Relaxed crystal structures

HgIn2O4 (Fd-3m), relaxed in r2SCAN+rVV10:
{"group": "Fd-3m", "origin": 2, "cell": {"a": 9.251}, "sites": [["Hg", "8a", 0.125, 0.125, 0.125], ["In", "16d", 0.5, 0.5, 0.5], ["O", "32e", 0.2652, 0.2652, 0.2652]]}

MgGa2O4 (Fd-3m), relaxed in r2SCAN+rVV10:
{"group": "Fd-3m", "origin": 2, "cell": {"a": 8.329}, "sites": [["Mg", "8a", 0.125, 0.125, 0.125], ["Ga", "16d", 0.5, 0.5, 0.5], ["O", "32e", 0.261, 0.261, 0.261]]}

CaSc2O4 (Fd-3m), relaxed in r2SCAN+rVV10:
{"group": "Fd-3m", "origin": 2, "cell": {"a": 9.041}, "sites": [["Ca", "8a", 0.125, 0.125, 0.125], ["Sc", "16d", 0.5, 0.5, 0.5], ["O", "32e", 0.2661, 0.2661, 0.2661]]}
